Relaxed structures: P-4m2 CdZnTe2(112) [zincblende (110)] on F-43m HfPdSn(110)

1 cell of CdZnTe2(112) on 2 of HfPdSn(110), with [1-10] along [001]; the film is strained by +0.6% and −0.4% in the plane and −0.1% along its normal. The learned potential PET-MAD placed the film on the substrate, for up to three pairs of terminations. DFT then relaxed up to 6 Å on each side of the interface, with the rest of the substrate held and the rest of the film rigid, and the same atoms of each slab alone.

The interface (10 Cd, 20 Hf, 20 Pd, 20 Sn, 20 Te and 10 Zn atoms), relaxed in r2SCAN+rVV10:
100
Lattice="0 6.301 0 -8.911 0 0 0 0 56" pbc="T T F"
Sn -6.681 6.199 6.562
Sn -2.226 6.199 6.562
Pd -8.91 1.553 6.842
Pd -4.455 1.553 6.842
Hf -6.679 3.116 6.874
Hf -2.224 3.116 6.874
Hf -8.909 0.003 8.942
Hf -4.453 0.003 8.942
Sn -4.455 3.163 8.993
Sn 0 3.163 8.993
Pd -6.684 4.73 9.018
Pd -2.228 4.73 9.018
Sn -6.683 0 11.22
Sn -2.228 0 11.22
Pd -4.455 1.575 11.22
Pd 0 1.575 11.22
Hf -6.683 3.151 11.22
Hf -2.228 3.151 11.22
Hf -4.455 0 13.448
Hf 0 0 13.448
Sn -4.455 3.151 13.448
Sn 0 3.151 13.448
Pd -6.683 4.726 13.448
Pd -2.228 4.726 13.448
Sn -6.683 0 15.675
Sn -2.228 0 15.675
Pd -4.455 1.575 15.675
Pd 0 1.575 15.675
Hf -6.683 3.151 15.675
Hf -2.228 3.151 15.675
Hf -4.455 0 17.903
Hf 0 0 17.903
Sn -4.455 3.151 17.903
Sn 0 3.151 17.903
Pd -6.683 4.726 17.903
Pd -2.228 4.726 17.903
Sn -6.683 0 20.131
Sn -2.228 0 20.131
Pd -4.455 1.575 20.131
Pd 0 1.575 20.131
Hf -6.683 3.151 20.131
Hf -2.228 3.151 20.131
Sn -4.456 3.148 22.362
Sn -0.002 3.149 22.362
Pd -6.685 4.729 22.359
Pd -2.229 4.728 22.359
Hf -4.456 6.298 22.354
Hf -0.002 6.3 22.356
Sn -6.688 0.031 24.56
Sn -2.228 0.025 24.56
Pd -4.457 1.564 24.589
Pd -0.004 1.57 24.599
Hf -6.69 3.166 24.605
Hf -2.224 3.16 24.608
Pd -6.692 4.799 26.729
Pd -2.222 4.781 26.724
Hf -4.459 0.056 26.826
Hf -0.003 0.05 26.836
Sn -8.907 3.197 26.81
Sn -4.461 3.228 26.758
Te -2.219 0.03 28.993
Zn -8.861 1.819 29.041
Te -6.755 6.171 29.088
Cd -4.615 1.92 29.157
Te -8.879 3.164 31.261
Zn -6.75 4.734 31.33
Cd -2.293 4.735 31.292
Te -4.618 3.182 31.565
Te -6.714 0.01 33.477
Zn -4.554 1.528 33.64
Cd -0.118 1.587 33.591
Te -2.413 6.282 33.661
Te -4.501 3.162 35.725
Cd -6.823 4.742 35.816
Zn -2.359 4.733 35.82
Te -0.224 3.153 35.914
Te -2.314 0.012 37.959
Cd -4.636 1.592 38.049
Te -6.948 0.002 38.148
Zn -0.171 1.582 38.053
Te -0.126 3.162 40.192
Zn -6.895 4.733 40.287
Cd -2.448 4.742 40.283
Te -4.76 3.153 40.381
Te -6.85 0.012 42.425
Zn -4.708 1.582 42.52
Cd -0.261 1.592 42.516
Te -2.573 0.002 42.615
Te -4.663 3.162 44.659
Cd -6.985 4.742 44.749
Zn -2.521 4.733 44.754
Te -0.389 3.154 44.867
Te -2.489 0.054 46.852
Te -7.11 0.037 47.049
Zn -0.345 1.606 47.047
Cd -4.801 1.669 47.08
Zn -7.084 4.289 48.63
Cd -2.567 4.278 48.667
Te -0.249 2.916 49.324
Te -4.94 3.126 49.482

The strained slab of P-4m2 CdZnTe2(112) [zincblende (110)] alone (10 Cd, 20 Te and 10 Zn atoms), relaxed in r2SCAN+rVV10:
40
Lattice="0 6.301 0 -8.911 0 0 0 0 34.56" pbc="T T F"
Te -2.158 6.278 6.962
Te -6.857 6.052 7.145
Cd -4.537 1.11 7.795
Zn -0.022 1.133 7.841
Cd -2.303 4.786 9.334
Te -8.903 3.174 9.435
Zn -6.757 4.747 9.421
Te -4.617 3.189 9.611
Te -6.709 0.015 11.593
Zn -4.562 1.586 11.737
Cd -0.134 1.568 11.746
Te -2.446 6.281 11.762
Te -4.531 3.181 13.84
Cd -6.853 4.761 13.931
Zn -2.389 4.752 13.935
Te -0.254 3.172 14.03
Te -2.344 0.03 16.074
Cd -4.666 1.611 16.165
Zn -0.201 1.601 16.169
Te -6.978 0.021 16.263
Te -0.156 3.181 18.307
Zn -6.925 4.752 18.402
Cd -2.478 4.761 18.398
Te -4.79 3.172 18.496
Te -6.88 0.03 20.541
Zn -4.738 1.601 20.636
Cd -0.291 1.611 20.631
Te -2.603 0.021 20.73
Te -4.693 3.181 22.774
Cd -7.015 4.761 22.865
Zn -2.551 4.752 22.869
Te -0.419 3.173 22.982
Te -2.519 0.073 24.967
Te -7.14 0.056 25.164
Zn -0.375 1.625 25.162
Cd -4.831 1.688 25.195
Zn -7.114 4.308 26.745
Cd -2.596 4.297 26.783
Te -0.279 2.935 27.439
Te -4.97 3.144 27.597
